Relaxed structures: P6/mmm ThNi2(10-10) on Cmcm ZrSi2(021)

6 cells of ThNi2(10-10) on 3 of ZrSi2(021), with [1-216] along [1-12]; the film is strained by +1.4% and −1.9% in the plane and −0.3% along its normal. The learned potential PET-MAD placed the film on the substrate, for up to three pairs of terminations. DFT then relaxed up to 6 Å on each side of the interface, with the rest of the substrate held and the rest of the film rigid, and the same atoms of each slab alone.

The interface (48 Ni, 48 Si, 24 Th and 24 Zr atoms), relaxed in r2SCAN+rVV10:
144
Lattice="-1.841 8.2624 0 -11.0461 0 0 0 0 38.4" pbc="T T F"
Si -9.202 4.925 6.649
Si -5.52 4.925 6.649
Si -1.838 4.925 6.649
Si -9.203 1.079 7.122
Si -5.52 1.079 7.122
Si -1.838 1.079 7.122
Zr -11.044 6.698 7.724
Zr -7.362 6.698 7.724
Zr -3.68 6.698 7.724
Zr -11.047 3.138 7.883
Zr -7.365 3.138 7.883
Zr -3.683 3.138 7.883
Si -11.043 0.389 8.589
Si -7.361 0.389 8.589
Si -3.679 0.389 8.589
Si -9.204 5.122 8.972
Si -5.522 5.122 8.972
Si -1.84 5.122 8.972
Si -9.206 2.916 9.899
Si -5.524 2.916 9.899
Si -1.842 2.916 9.899
Si -11.046 7.768 10.324
Si -7.364 7.768 10.324
Si -3.682 7.768 10.324
Zr -11.046 5.053 10.986
Zr -7.364 5.053 10.986
Zr -3.682 5.053 10.986
Zr -11.047 1.437 11.251
Zr -7.365 1.437 11.251
Zr -3.683 1.437 11.251
Si -9.205 6.973 11.921
Si -5.523 6.973 11.921
Si -1.841 6.973 11.921
Si -9.205 3.534 12.264
Si -5.523 3.534 12.264
Si -1.841 3.534 12.264
Si -9.205 1.34 13.222
Si -5.523 1.34 13.222
Si -1.841 1.34 13.222
Si -11.046 6.163 13.564
Si -7.364 6.163 13.564
Si -3.682 6.163 13.564
Zr -11.038 3.432 14.243
Zr -7.378 3.405 14.212
Zr -3.672 3.409 14.216
Zr -9.214 8.089 14.548
Zr -5.52 8.101 14.529
Zr -1.842 8.079 14.548
Si -9.209 5.331 15.218
Si -1.859 5.33 15.219
Si -5.528 5.362 15.19
Si -9.229 1.911 15.595
Si -5.545 1.944 15.562
Si -1.789 1.925 15.556
Si -7.336 4.546 16.636
Si -11.05 7.969 16.58
Si -7.317 8.079 16.607
Si -3.715 8.054 16.63
Si -3.727 4.577 16.662
Si -11.05 4.493 16.903
Zr -3.639 1.859 17.453
Zr -7.417 1.764 17.587
Zr -11.042 1.724 17.659
Zr -9.084 6.443 17.758
Zr -5.54 6.432 17.801
Zr -1.919 6.394 17.793
Si -9.39 3.726 18.653
Ni -3.892 4.215 18.836
Ni -7.267 4.279 18.792
Si -1.762 3.623 18.859
Si -10.992 8.19 18.932
Si -5.235 0.302 18.996
Si -2.09 0.23 19.051
Ni -5.607 2.611 19.341
Ni -1.911 8.015 19.946
Ni -7.216 0.029 20.008
Ni -3.7 6.386 19.981
Ni -7.414 6.496 19.997
Ni -9.119 1.899 20.106
Ni -9.959 5.922 20.143
Ni -3.384 1.824 20.159
Ni -11.01 3.713 20.172
Si -5.644 4.84 20.236
Ni -1.361 5.658 20.317
Th -0.65 1.737 21.629
Th -8.468 4.449 21.723
Th -5.418 7.455 21.716
Th -6.085 1.864 21.786
Th -3.038 4.353 21.835
Th -10.951 7.499 22.023
Ni -2.664 7.173 22.202
Ni -8.2 7.283 22.254
Ni -11.206 4.652 22.456
Ni -5.737 4.641 22.601
Ni -8.91 1.89 22.686
Ni -3.348 1.816 22.775
Ni -4.983 0.312 23.923
Ni -10.585 0.412 23.93
Ni -4.13 6.064 23.94
Ni -7.277 3.243 23.967
Ni -1.603 3.213 23.953
Ni -9.636 5.954 23.962
Th -7.603 0.453 25.125
Th -2.08 0.453 25.125
Th -10.058 3.207 25.125
Th -4.535 3.207 25.125
Th -6.99 5.961 25.125
Th -1.467 5.961 25.125
Ni -10.364 0.453 26.304
Ni -4.841 0.453 26.304
Ni -7.295 3.208 26.304
Ni -1.772 3.208 26.304
Ni -9.75 5.962 26.304
Ni -4.227 5.962 26.304
Ni -8.831 1.833 27.436
Ni -3.308 1.833 27.436
Ni -11.286 4.587 27.436
Ni -5.763 4.587 27.436
Ni -8.217 7.341 27.436
Ni -2.694 7.341 27.436
Th -6.068 1.829 28.565
Th -0.545 1.829 28.565
Th -8.523 4.583 28.565
Th -3 4.583 28.565
Th -10.978 7.338 28.565
Th -5.455 7.338 28.565
Ni -8.829 1.832 29.797
Ni -3.305 1.832 29.797
Ni -11.283 4.586 29.797
Ni -5.76 4.586 29.797
Ni -8.215 7.34 29.797
Ni -2.692 7.34 29.797
Ni -10.362 0.453 31.164
Ni -4.839 0.453 31.164
Ni -7.293 3.207 31.164
Ni -1.77 3.207 31.164
Ni -9.748 5.961 31.164
Ni -4.225 5.961 31.164
Th -7.599 0.451 31.837
Th -2.076 0.451 31.837
Th -10.053 3.206 31.837
Th -4.53 3.206 31.837
Th -6.985 5.96 31.837
Th -1.462 5.96 31.837

The strained slab of P6/mmm ThNi2(10-10) alone (48 Ni and 24 Th atoms), relaxed in r2SCAN+rVV10:
72
Lattice="-1.841 8.2624 0 -11.0461 0 0 0 0 25.6" pbc="T T F"
Ni -11.392 7.542 6.643
Ni -3.537 5.159 6.849
Ni -7.891 3.716 6.899
Ni -9.753 5.704 6.941
Ni -7.388 6.159 7.206
Ni -8.831 1.501 7.313
Ni -12.066 5.17 7.316
Ni -9.026 7.947 7.307
Ni -3.864 2.763 7.526
Ni -10.267 3.446 7.503
Ni -5.681 4.469 7.52
Ni -2.498 7.13 7.587
Th -0.759 1.602 8.189
Th -5.374 7.216 8.485
Th -6.241 1.831 8.576
Th -8.434 4.701 9.141
Th -11.042 7.304 9.055
Th -2.877 4.537 9.176
Ni -3.252 1.539 9.478
Ni -8.107 7.399 9.526
Ni -9.216 2.066 9.594
Ni -11.176 4.293 9.629
Ni -5.709 4.457 9.935
Ni -2.884 7.516 9.905
Ni -4.8 0.37 10.984
Ni -10.543 0.694 11.019
Ni -1.689 2.865 10.984
Ni -7.353 2.975 11.035
Ni -9.805 5.975 11.083
Ni -4.35 6.042 11.065
Th -7.62 0.454 12.217
Th -2.097 0.454 12.217
Th -10.075 3.208 12.217
Th -4.551 3.208 12.217
Th -7.006 5.963 12.217
Th -1.483 5.963 12.217
Ni -10.38 0.455 13.395
Ni -4.857 0.455 13.395
Ni -7.312 3.209 13.395
Ni -1.789 3.209 13.395
Ni -9.766 5.963 13.395
Ni -4.243 5.963 13.395
Ni -8.848 1.835 14.528
Ni -3.324 1.835 14.528
Ni -11.302 4.589 14.528
Ni -5.779 4.589 14.528
Ni -8.234 7.343 14.528
Ni -2.711 7.343 14.528
Th -6.085 1.831 15.657
Th -0.562 1.831 15.657
Th -8.539 4.585 15.657
Th -3.016 4.585 15.657
Th -10.994 7.339 15.657
Th -5.471 7.339 15.657
Ni -8.845 1.834 16.889
Ni -3.322 1.834 16.889
Ni -11.3 4.588 16.889
Ni -5.777 4.588 16.889
Ni -8.231 7.342 16.889
Ni -2.708 7.342 16.889
Ni -10.378 0.454 18.256
Ni -4.855 0.454 18.256
Ni -7.31 3.208 18.256
Ni -1.787 3.208 18.256
Ni -9.764 5.962 18.256
Ni -4.241 5.962 18.256
Th -7.615 0.453 18.928
Th -2.092 0.453 18.928
Th -10.07 3.207 18.928
Th -4.547 3.207 18.928
Th -7.001 5.962 18.928
Th -1.478 5.962 18.928

The interface (48 Ni, 48 Si, 24 Th and 24 Zr atoms), relaxed in r2SCAN+rVV10:
144
Lattice="-1.841 8.2624 0 -11.0461 0 0 0 0 40.32" pbc="T T F"
Si -9.202 4.925 7.134
Si -5.52 4.925 7.134
Si -1.838 4.925 7.134
Si -9.203 1.079 7.607
Si -5.52 1.079 7.607
Si -1.838 1.079 7.607
Zr -11.044 6.698 8.209
Zr -7.362 6.698 8.209
Zr -3.68 6.698 8.209
Zr -11.047 3.138 8.368
Zr -7.365 3.138 8.368
Zr -3.683 3.138 8.368
Si -11.043 0.389 9.074
Si -7.361 0.389 9.074
Si -3.679 0.389 9.074
Si -9.204 5.122 9.457
Si -5.522 5.122 9.457
Si -1.84 5.122 9.457
Si -9.206 2.916 10.384
Si -5.524 2.916 10.384
Si -1.842 2.916 10.384
Si -11.046 7.768 10.809
Si -7.364 7.768 10.809
Si -3.682 7.768 10.809
Zr -11.046 5.053 11.471
Zr -7.364 5.053 11.471
Zr -3.682 5.053 11.471
Zr -11.047 1.437 11.736
Zr -7.365 1.437 11.736
Zr -3.683 1.437 11.736
Si -9.205 6.973 12.407
Si -5.523 6.973 12.407
Si -1.841 6.973 12.407
Si -9.205 3.534 12.749
Si -5.523 3.534 12.749
Si -1.841 3.534 12.749
Si -9.205 1.34 13.707
Si -5.523 1.34 13.707
Si -1.841 1.34 13.707
Si -11.046 6.163 14.049
Si -7.364 6.163 14.049
Si -3.682 6.163 14.049
Zr -11.047 3.428 14.728
Zr -7.369 3.418 14.729
Zr -3.672 3.419 14.731
Zr -9.22 8.094 15.001
Zr -5.517 8.086 15.006
Zr -1.849 8.092 15.011
Si -9.21 5.357 15.648
Si -5.526 5.339 15.672
Si -1.852 5.355 15.671
Si -9.219 1.934 16.055
Si -1.828 1.938 16.062
Si -5.517 1.959 16.066
Si -11.059 8.023 17.016
Si -7.365 8.031 16.991
Si -3.677 8.036 17.032
Si -11.041 4.512 17.367
Si -7.368 4.505 17.388
Si -3.701 4.5 17.398
Zr -7.37 1.761 18.025
Zr -11.039 1.738 18.108
Zr -3.675 1.754 18.054
Zr -9.199 6.47 18.18
Zr -5.545 6.458 18.187
Zr -1.857 6.441 18.264
Si -9.245 3.795 18.946
Si -1.803 3.764 18.942
Si -5.577 3.814 18.986
Si -5.529 0.014 19.331
Si -11.099 8.229 19.363
Si -3.634 8.254 19.386
Ni -5.449 2.047 20.348
Ni -7.433 6.211 20.393
Ni -7.425 0.164 20.474
Ni -11.024 3.195 20.472
Ni -5.487 8.224 20.491
Ni -1.909 5.156 20.743
Th -7.998 2.733 21.544
Th -10.331 5.59 21.543
Th -2.61 2.505 21.641
Th -4.781 5.487 21.562
Th -12.868 8.229 21.808
Th -7.388 8.141 22.405
Ni -7.603 5.288 22.641
Ni -5.269 2.776 22.724
Ni -10.22 8.249 22.728
Ni -10.756 2.737 22.772
Ni -4.522 8.149 22.78
Ni -2.165 5.45 22.997
Ni -1.199 1.322 24.022
Ni -9.153 4.041 23.99
Ni -3.799 4.089 24.028
Ni -11.637 6.871 24.047
Ni -6.912 1.458 24.091
Ni -5.974 6.605 24.086
Th -0.941 4.033 25.136
Th -9.549 1.312 25.192
Th -6.486 4.042 25.152
Th -3.376 6.822 25.228
Th -3.974 1.327 25.278
Th -8.986 6.73 25.278
Ni -6.795 1.273 26.403
Ni -1.272 1.273 26.403
Ni -9.25 4.027 26.403
Ni -3.727 4.027 26.403
Ni -11.705 6.781 26.403
Ni -6.182 6.781 26.403
Ni -10.784 2.653 27.558
Ni -5.261 2.653 27.558
Ni -7.716 5.407 27.558
Ni -2.193 5.407 27.558
Ni -10.171 8.161 27.558
Ni -4.648 8.161 27.558
Th -8.031 2.642 28.684
Th -2.508 2.642 28.684
Th -10.485 5.396 28.684
Th -4.962 5.396 28.684
Th -7.417 8.15 28.684
Th -1.894 8.15 28.684
Ni -10.788 2.644 29.907
Ni -5.265 2.644 29.907
Ni -7.72 5.398 29.907
Ni -2.197 5.398 29.907
Ni -10.175 8.152 29.907
Ni -4.652 8.152 29.907
Ni -6.803 1.265 31.005
Ni -1.28 1.265 31.005
Ni -9.257 4.02 31.005
Ni -3.734 4.02 31.005
Ni -11.712 6.774 31.005
Ni -6.189 6.774 31.005
Th -9.577 1.251 32.214
Th -4.054 1.251 32.214
Th -6.509 4.005 32.214
Th -0.986 4.005 32.214
Th -8.963 6.759 32.214
Th -3.44 6.759 32.214
Ni -6.824 1.244 33.267
Ni -1.301 1.244 33.267
Ni -9.279 3.998 33.267
Ni -3.756 3.998 33.267
Ni -11.734 6.752 33.267
Ni -6.211 6.752 33.267

The strained slab of P6/mmm ThNi2(10-10) alone (48 Ni and 24 Th atoms), relaxed in r2SCAN+rVV10:
72
Lattice="-1.841 8.2624 0 -11.0461 0 0 0 0 25.92" pbc="T T F"
Ni -11.178 3.1 6.63
Ni -5.663 3.112 6.623
Ni -7.144 5.191 6.644
Ni -1.612 5.181 6.638
Ni -8.054 0.073 6.663
Ni -2.518 0.079 6.658
Th -12.873 8.237 7.716
Th -7.352 8.236 7.717
Th -7.994 2.675 7.785
Th -2.469 2.675 7.783
Th -10.373 5.526 7.803
Th -4.85 5.527 7.801
Ni -10.675 2.63 8.837
Ni -5.149 2.63 8.825
Ni -7.771 5.502 8.84
Ni -2.248 5.501 8.832
Ni -4.654 8.202 8.947
Ni -10.176 8.204 8.956
Ni -6.705 1.304 10.026
Ni -1.186 1.299 10.027
Ni -9.222 4.065 10.047
Ni -3.699 4.064 10.045
Ni -11.769 6.838 10.031
Ni -6.243 6.841 10.032
Th -9.534 1.317 11.224
Th -4.011 1.318 11.222
Th -6.474 4.069 11.219
Th -0.953 4.068 11.219
Th -8.955 6.818 11.229
Th -3.432 6.816 11.227
Ni -6.793 1.31 12.404
Ni -1.27 1.31 12.404
Ni -9.248 4.064 12.404
Ni -3.725 4.064 12.404
Ni -11.703 6.819 12.404
Ni -6.18 6.819 12.404
Ni -10.783 2.69 13.559
Ni -5.259 2.69 13.559
Ni -7.714 5.444 13.559
Ni -2.191 5.444 13.559
Ni -10.169 8.198 13.559
Ni -4.646 8.198 13.559
Th -8.029 2.679 14.685
Th -2.506 2.679 14.685
Th -10.484 5.433 14.685
Th -4.96 5.433 14.685
Th -7.415 8.187 14.685
Th -1.892 8.187 14.685
Ni -10.787 2.681 15.907
Ni -5.263 2.681 15.907
Ni -7.718 5.435 15.907
Ni -2.195 5.435 15.907
Ni -10.173 8.189 15.907
Ni -4.65 8.189 15.907
Ni -6.801 1.303 17.006
Ni -1.278 1.303 17.006
Ni -9.256 4.057 17.006
Ni -3.732 4.057 17.006
Ni -11.71 6.811 17.006
Ni -6.187 6.811 17.006
Th -9.575 1.288 18.215
Th -4.052 1.288 18.215
Th -6.507 4.043 18.215
Th -0.984 4.043 18.215
Th -8.962 6.797 18.215
Th -3.439 6.797 18.215
Ni -6.823 1.282 19.267
Ni -1.3 1.282 19.267
Ni -9.277 4.036 19.267
Ni -3.754 4.036 19.267
Ni -11.732 6.79 19.267
Ni -6.209 6.79 19.267
